Relaxed surfaces of HfTi3N (C2/m)

Miller indices refer to the conventional cell with roughly a = 10.5 Å, b = 6.0 Å, c = 4.9 Å, beta = 90.0°. A slab's termination, or an adsorbate's site, needn't be the most stable one. Unless it was free, the lattice is the bulk crystal's, which may come from another functional.

A (22-1) slab (8 Hf, 8 N and 24 Ti atoms), relaxed in RPBE:
40
Lattice="6.1972 0 0 -2.9062 11.1273 0 0 0 22.497" pbc="T T F"
N 3.22 6.856 7.627
Hf -1.392 8.355 7.62
N 4.687 1.276 7.65
Ti -0.04 2.741 7.703
Ti 3.22 2.734 7.708
Ti 1.766 8.339 7.712
Hf 1.677 5.322 7.981
Ti 0.322 10.949 8.009
Ti 4.674 5.359 8.056
Ti 3.207 10.945 8.078
Ti 4.727 1.505 9.867
Hf 1.584 1.559 9.907
Ti 0.031 7.083 9.874
Ti 3.306 7.062 9.878
N -1.457 5.578 10.098
N 3.278 11.126 10.127
Ti 3.231 4.083 10.19
Ti -0.026 4.089 10.294
Ti -1.464 9.623 10.337
Hf 1.676 9.583 10.297
Ti 0.068 0.2 12.203
Ti -1.4 5.793 12.16
Hf 1.657 5.833 12.2
Ti 3.008 0.206 12.307
N 0.055 4.29 12.37
N -1.407 9.838 12.399
Hf 4.655 2.73 12.59
Ti 1.512 2.784 12.63
Ti 3.302 8.334 12.623
Ti 0.027 8.354 12.619
Ti 0.126 4.472 14.419
Ti -1.341 10.057 14.441
Ti 3.011 4.467 14.488
Hf 1.656 10.094 14.516
Ti 0.082 1.548 14.794
Ti 3.019 1.555 14.789
N 1.552 3.012 14.847
Ti 1.567 7.077 14.785
Hf -1.472 7.061 14.877
N 0.113 8.56 14.87

A (22-1) slab with H added as an adsorbate (1 H, 8 Hf, 8 N and 24 Ti atoms), relaxed in RPBE with the first 20 atoms held:
41
Lattice="6.1972 0 0 -2.9062 11.1273 0 0 0 22.497" pbc="T T F"
N 4.687 1.276 6.4
N 3.22 6.856 6.377
Hf -1.392 8.355 6.37
Ti -0.04 2.741 6.453
Ti 3.22 2.734 6.458
Ti 1.766 8.339 6.462
Hf 1.677 5.322 6.731
Ti 4.674 5.359 6.806
Ti 0.322 10.949 6.759
Ti 3.207 10.945 6.828
Ti 4.727 1.505 8.617
Ti 0.031 7.083 8.624
Ti 3.306 7.062 8.628
Hf 1.584 1.559 8.657
N -1.457 5.578 8.848
Ti 3.231 4.083 8.94
N 3.278 11.126 8.877
Ti -0.026 4.089 9.044
Hf 1.676 9.583 9.047
Ti -1.464 9.623 9.087
Ti -1.401 5.795 10.908
Ti 0.069 0.198 10.953
Hf 1.657 5.842 10.963
Ti 3.008 0.205 11.062
N 0.051 4.291 11.124
N -1.404 9.839 11.149
Hf 4.661 2.727 11.342
Ti 1.521 2.791 11.382
Ti 3.307 8.335 11.368
Ti 0.03 8.353 11.365
Ti 0.121 4.468 13.167
Ti -1.341 10.054 13.191
Ti 2.992 4.485 13.276
Hf 1.661 10.093 13.259
Ti 0.096 1.546 13.539
Ti 3.034 1.57 13.543
N 1.558 3.024 13.601
Hf -1.483 7.071 13.622
Ti 1.583 7.092 13.56
N 0.124 8.542 13.611
H 3.045 6.095 14.502

A (22-1) slab with H added as an adsorbate (1 H, 8 Hf, 8 N and 24 Ti atoms), relaxed in RPBE with the first 20 atoms held:
41
Lattice="6.1972 0 0 -2.9062 11.1273 0 0 0 22.497" pbc="T T F"
N 4.687 1.276 6.4
N 3.22 6.856 6.377
Hf -1.392 8.355 6.37
Ti -0.04 2.741 6.453
Ti 3.22 2.734 6.458
Ti 1.766 8.339 6.462
Hf 1.677 5.322 6.731
Ti 4.674 5.359 6.806
Ti 0.322 10.949 6.759
Ti 3.207 10.945 6.828
Ti 4.727 1.505 8.617
Ti 0.031 7.083 8.624
Ti 3.306 7.062 8.628
Hf 1.584 1.559 8.657
N -1.457 5.578 8.848
Ti 3.231 4.083 8.94
N 3.278 11.126 8.877
Ti -0.026 4.089 9.044
Hf 1.676 9.583 9.047
Ti -1.464 9.623 9.087
Ti 0.057 0.192 10.943
Ti -1.399 5.794 10.909
Hf 1.656 5.849 10.956
Ti 2.997 0.223 11.064
N 0.06 4.294 11.127
N -1.396 9.845 11.166
Hf 4.669 2.728 11.343
Ti 1.534 2.799 11.375
Ti 3.307 8.339 11.37
Ti 0.037 8.362 11.366
Ti 0.127 4.465 13.175
Ti 3.018 4.488 13.24
Ti -1.392 10.071 13.219
Hf 1.689 10.109 13.335
Ti 0.156 1.496 13.539
Ti 3.047 1.585 13.523
Ti 1.583 7.1 13.536
N 1.569 3.013 13.6
Hf -1.458 7.075 13.616
N 0.121 8.589 13.603
H -2.824 10.841 14.385

A (22-1) slab with H added as an adsorbate (1 H, 8 Hf, 8 N and 24 Ti atoms), relaxed in RPBE with the first 20 atoms held:
41
Lattice="6.1972 0 0 -2.9062 11.1273 0 0 0 22.497" pbc="T T F"
N 4.687 1.276 6.4
N 3.22 6.856 6.377
Hf -1.392 8.355 6.37
Ti -0.04 2.741 6.453
Ti 3.22 2.734 6.458
Ti 1.766 8.339 6.462
Hf 1.677 5.322 6.731
Ti 4.674 5.359 6.806
Ti 0.322 10.949 6.759
Ti 3.207 10.945 6.828
Ti 4.727 1.505 8.617
Ti 0.031 7.083 8.624
Ti 3.306 7.062 8.628
Hf 1.584 1.559 8.657
N -1.457 5.578 8.848
Ti 3.231 4.083 8.94
N 3.278 11.126 8.877
Ti -0.026 4.089 9.044
Hf 1.676 9.583 9.047
Ti -1.464 9.623 9.087
Ti 0.065 0.203 10.949
Ti -1.403 5.791 10.909
Hf 1.658 5.837 10.955
Ti 3.007 0.217 11.058
N 0.056 4.291 11.122
N -1.405 9.842 11.153
Hf 4.655 2.731 11.336
Ti 1.514 2.786 11.394
Ti 3.31 8.331 11.365
Ti 0.035 8.359 11.366
Ti 0.119 4.471 13.172
Ti 3.017 4.469 13.243
Ti -1.327 10.081 13.188
Hf 1.662 10.107 13.248
Ti 1.581 7.091 13.536
Ti 0.082 1.553 13.559
Ti 3.018 1.566 13.565
N 1.552 3.036 13.601
Hf -1.462 7.075 13.621
N 0.126 8.576 13.611
H 1.544 0.517 14.384

A (401) slab (8 Hf, 8 N and 24 Ti atoms), relaxed in RPBE:
40
Lattice="6.0876 0 0 3.0438 11.1044 0 0 0 22.6201" pbc="T T F"
Ti 6.088 1.432 7.694
Hf 3.044 1.487 7.717
Ti 4.566 7.163 7.725
Ti 7.609 7.163 7.725
N 3.044 8.542 7.663
N 6.088 8.554 7.688
Hf 6.088 4.511 7.897
Ti 4.554 9.941 8.019
Ti 7.621 9.941 8.019
Ti 3.044 4.556 8.054
Ti 1.541 2.832 9.941
Ti 4.546 2.832 9.941
Ti 3.044 8.236 9.887
Hf 6.088 8.293 10.018
N 3.044 4.27 10.134
N 6.088 4.278 10.083
Ti 4.551 5.695 10.225
Ti 7.625 5.695 10.225
Hf 6.088 0.253 10.321
Ti 3.044 0.311 10.392
Ti 3.044 3.953 12.228
Hf 6.088 4.011 12.299
Ti 4.581 9.673 12.395
Ti 7.594 9.673 12.395
N 3.044 11.089 12.537
N 6.088 11.097 12.486
Hf 3.044 7.075 12.602
Ti 1.541 1.432 12.679
Ti 4.546 1.432 12.679
Ti 6.088 7.132 12.733
Ti 1.51 5.427 14.601
Ti 4.577 5.427 14.601
Ti 6.088 10.812 14.566
Hf 3.044 10.856 14.723
Hf 3.044 2.776 14.903
Ti 6.088 2.831 14.927
N 3.044 6.814 14.932
Ti 4.565 8.204 14.895
Ti 7.61 8.204 14.895
N 6.088 6.825 14.958

A (401) slab with H added as an adsorbate (1 H, 8 Hf, 8 N and 24 Ti atoms), relaxed in RPBE with the first 20 atoms held:
41
Lattice="6.0876 0 0 3.0438 11.1044 0 0 0 22.6201" pbc="T T F"
Ti 6.088 1.432 6.444
N 3.044 8.542 6.413
N 6.088 8.554 6.438
Hf 3.044 1.487 6.467
Ti 4.566 7.163 6.475
Ti 7.609 7.163 6.475
Hf 6.088 4.511 6.647
Ti 3.044 4.556 6.804
Ti 4.554 9.941 6.769
Ti 7.621 9.941 6.769
Ti 3.044 8.236 8.637
Ti 1.541 2.832 8.691
Ti 4.546 2.832 8.691
N 6.088 4.278 8.833
Hf 6.088 8.293 8.768
N 3.044 4.27 8.884
Ti 4.551 5.695 8.975
Ti 7.625 5.695 8.975
Ti 3.044 0.311 9.142
Hf 6.088 0.253 9.071
Ti 3.044 3.951 10.981
Hf 6.088 4.004 11.046
Ti 4.583 9.661 11.126
Ti 7.592 9.661 11.126
N 6.088 11.096 11.233
N 3.044 11.078 11.276
Ti 1.541 1.427 11.429
Ti 4.546 1.427 11.429
Hf 3.044 7.096 11.369
Ti 6.088 7.14 11.489
Ti 1.518 5.422 13.335
Ti 4.57 5.422 13.335
Ti 6.088 10.744 13.297
Hf 3.044 10.839 13.439
Hf 3.044 2.762 13.649
Ti 6.088 2.822 13.667
N 3.044 6.833 13.676
N 6.088 6.778 13.701
Ti 4.596 8.197 13.701
Ti 7.579 8.197 13.701
H 6.088 9.265 14.55

A (401) slab with H added as an adsorbate (1 H, 8 Hf, 8 N and 24 Ti atoms), relaxed in RPBE with the first 20 atoms held:
41
Lattice="6.0876 0 0 3.0438 11.1044 0 0 0 22.6201" pbc="T T F"
Ti 6.088 1.432 6.444
N 3.044 8.542 6.413
N 6.088 8.554 6.438
Hf 3.044 1.487 6.467
Ti 4.566 7.163 6.475
Ti 7.609 7.163 6.475
Hf 6.088 4.511 6.647
Ti 3.044 4.556 6.804
Ti 4.554 9.941 6.769
Ti 7.621 9.941 6.769
Ti 3.044 8.236 8.637
Ti 1.541 2.832 8.691
Ti 4.546 2.832 8.691
N 6.088 4.278 8.833
Hf 6.088 8.293 8.768
N 3.044 4.27 8.884
Ti 4.551 5.695 8.975
Ti 7.625 5.695 8.975
Ti 3.044 0.311 9.142
Hf 6.088 0.253 9.071
Ti 3.043 3.95 10.982
Hf 6.088 4.008 11.05
Ti 4.58 9.666 11.119
Ti 7.592 9.677 11.129
N 6.095 11.091 11.247
N 9.121 11.084 11.291
Ti 1.542 1.421 11.431
Ti 4.545 1.438 11.433
Hf 3.048 7.084 11.352
Ti 6.096 7.139 11.483
Ti 1.518 5.428 13.338
Ti 4.584 5.433 13.339
Ti 6.046 10.764 13.326
Hf 3.083 10.821 13.466
Ti 7.616 8.202 13.642
Hf 3.055 2.768 13.65
Ti 6.086 2.815 13.669
N 3.054 6.825 13.672
N 6.091 6.832 13.705
Ti 4.575 8.23 13.685
H 4.687 9.975 14.581

A (401) slab with H added as an adsorbate (1 H, 8 Hf, 8 N and 24 Ti atoms), relaxed in RPBE with the first 20 atoms held:
41
Lattice="6.0876 0 0 3.0438 11.1044 0 0 0 22.6201" pbc="T T F"
Ti 6.088 1.432 6.444
N 3.044 8.542 6.413
N 6.088 8.554 6.438
Hf 3.044 1.487 6.467
Ti 4.566 7.163 6.475
Ti 7.609 7.163 6.475
Hf 6.088 4.511 6.647
Ti 3.044 4.556 6.804
Ti 4.554 9.941 6.769
Ti 7.621 9.941 6.769
Ti 3.044 8.236 8.637
Ti 1.541 2.832 8.691
Ti 4.546 2.832 8.691
N 6.088 4.278 8.833
Hf 6.088 8.293 8.768
N 3.044 4.27 8.884
Ti 4.551 5.695 8.975
Ti 7.625 5.695 8.975
Ti 3.044 0.311 9.142
Hf 6.088 0.253 9.071
Ti 3.044 3.946 10.978
Hf 6.088 4.004 11.043
Ti 4.581 9.658 11.139
Ti 7.594 9.658 11.139
N 6.088 11.086 11.226
N 3.044 11.09 11.281
Ti 1.545 1.426 11.423
Ti 4.542 1.426 11.423
Hf 3.044 7.083 11.36
Ti 6.088 7.144 11.495
Ti 1.508 5.413 13.328
Ti 4.58 5.413 13.328
Ti 6.088 10.793 13.298
Hf 3.044 10.824 13.442
Hf 3.044 2.762 13.647
Ti 6.088 2.838 13.679
N 3.044 6.768 13.676
N 6.088 6.837 13.693
Ti 4.546 8.183 13.707
Ti 7.629 8.183 13.707
H 3.044 9.176 14.634

A (100) slab (4 Hf, 4 N and 12 Ti atoms), relaxed in RPBE:
20
Lattice="4.8786 0 0 0 6.0876 0 0 0 24.0498" pbc="T T F"
Hf 3.695 0 7.534
Ti 3.722 3.044 7.679
Ti 1.202 1.525 8.555
Ti 1.202 4.562 8.555
N 0.012 0 9.332
N 0.03 3.044 9.33
Ti 3.693 1.537 10.128
Ti 3.693 4.55 10.128
Ti 1.278 3.044 11.041
Hf 1.291 0 11.173
Hf 3.641 3.044 12.877
Ti 3.654 0 13.008
Ti 1.239 1.507 13.922
Ti 1.239 4.581 13.922
N 0.023 0 14.72
N 0.041 3.044 14.718
Ti 3.73 1.519 15.495
Ti 3.73 4.569 15.495
Ti 1.21 0 16.37
Hf 1.237 3.044 16.515

A (100) slab with H added as an adsorbate (1 H, 8 Hf, 8 N and 24 Ti atoms), relaxed in RPBE with the first 20 atoms held:
41
Lattice="4.8786 6.0876 0 -4.8786 6.0876 0 0 0 24.0498" pbc="T T F"
Hf -1.184 6.088 6.284
Hf 3.695 6.088 6.284
Ti -1.157 3.044 6.429
Ti -1.157 9.131 6.429
Ti 1.202 1.525 7.305
Ti 1.202 4.562 7.305
Ti 1.202 7.613 7.305
Ti 1.202 10.65 7.305
N 0.03 3.044 8.08
N -4.866 6.088 8.082
N 0.012 6.088 8.082
N 0.03 9.131 8.08
Ti -1.185 1.537 8.878
Ti -1.185 4.55 8.878
Ti -1.185 7.625 8.878
Ti -1.185 10.638 8.878
Ti 1.278 3.044 9.791
Ti 1.278 9.131 9.791
Hf -3.588 6.088 9.923
Hf 1.291 6.088 9.923
Hf -1.241 3.046 11.645
Hf -1.242 9.129 11.617
Ti -1.227 6.086 11.777
Ti 3.656 6.088 11.75
Ti -3.648 4.58 12.637
Ti 1.229 4.58 12.68
Ti -3.645 7.599 12.665
Ti 1.234 7.586 12.667
N 0.037 3.047 13.489
N -4.841 6.091 13.464
N 0.021 6.082 13.488
N 0.047 9.127 13.45
Ti -1.144 1.512 14.24
Ti -1.151 7.612 14.23
Ti -1.145 10.658 14.227
Ti -1.158 4.573 14.319
Ti -3.597 6.041 15.091
Ti 1.219 6.077 15.135
Hf 1.271 9.18 15.227
Hf 1.257 3.051 15.273
H -2.414 4.676 15.907

A (100) slab with H added as an adsorbate (1 H, 8 Hf, 8 N and 24 Ti atoms), relaxed in RPBE with the first 20 atoms held:
41
Lattice="4.8786 6.0876 0 -4.8786 6.0876 0 0 0 24.0498" pbc="T T F"
Hf -1.184 6.088 6.284
Hf 3.695 6.088 6.284
Ti -1.157 3.044 6.429
Ti -1.157 9.131 6.429
Ti 1.202 1.525 7.305
Ti 1.202 4.562 7.305
Ti 1.202 7.613 7.305
Ti 1.202 10.65 7.305
N 0.03 3.044 8.08
N -4.866 6.088 8.082
N 0.012 6.088 8.082
N 0.03 9.131 8.08
Ti -1.185 1.537 8.878
Ti -1.185 4.55 8.878
Ti -1.185 7.625 8.878
Ti -1.185 10.638 8.878
Ti 1.278 3.044 9.791
Ti 1.278 9.131 9.791
Hf -3.588 6.088 9.923
Hf 1.291 6.088 9.923
Hf -1.235 3.049 11.631
Hf -1.235 9.126 11.631
Ti -1.234 6.088 11.767
Ti 3.643 6.088 11.766
Ti -3.643 4.578 12.657
Ti 1.24 4.572 12.658
Ti -3.643 7.597 12.657
Ti 1.24 7.603 12.658
N 0.042 3.049 13.472
N -4.859 6.088 13.471
N 0.063 6.088 13.463
N 0.042 9.126 13.472
Ti -1.149 1.531 14.239
Ti -1.149 10.644 14.239
Ti -1.132 4.605 14.269
Ti -1.132 7.57 14.269
Ti -3.62 6.088 15.079
Ti 1.354 6.088 15.078
Hf 1.236 3.055 15.264
Hf 1.236 9.12 15.264
H -1.716 6.088 15.467

A (100) slab with H added as an adsorbate (1 H, 8 Hf, 8 N and 24 Ti atoms), relaxed in RPBE with the first 20 atoms held:
41
Lattice="4.8786 6.0876 0 -4.8786 6.0876 0 0 0 24.0498" pbc="T T F"
Hf -1.184 6.088 6.284
Hf 3.695 6.088 6.284
Ti -1.157 3.044 6.429
Ti -1.157 9.131 6.429
Ti 1.202 1.525 7.305
Ti 1.202 4.562 7.305
Ti 1.202 7.613 7.305
Ti 1.202 10.65 7.305
N 0.03 3.044 8.08
N -4.866 6.088 8.082
N 0.012 6.088 8.082
N 0.03 9.131 8.08
Ti -1.185 1.537 8.878
Ti -1.185 4.55 8.878
Ti -1.185 7.625 8.878
Ti -1.185 10.638 8.878
Ti 1.278 3.044 9.791
Ti 1.278 9.131 9.791
Hf -3.588 6.088 9.923
Hf 1.291 6.088 9.923
Hf -1.245 3.044 11.64
Hf -1.25 9.131 11.629
Ti -1.218 6.08 11.761
Ti 3.66 6.095 11.761
Ti -3.641 4.584 12.664
Ti 1.238 4.588 12.656
Ti -3.641 7.587 12.656
Ti 1.238 7.591 12.664
N 0.079 3.044 13.467
N -4.855 6.092 13.47
N 0.024 6.083 13.47
N 0.035 9.131 13.461
Ti -1.151 7.591 14.233
Ti -1.151 10.672 14.233
Ti -1.124 1.547 14.274
Ti -1.124 4.541 14.274
Ti -3.666 6.089 15.122
Ti 1.213 6.086 15.122
Hf 1.378 3.044 15.227
Hf 1.232 9.131 15.243
H -1.596 3.044 15.517
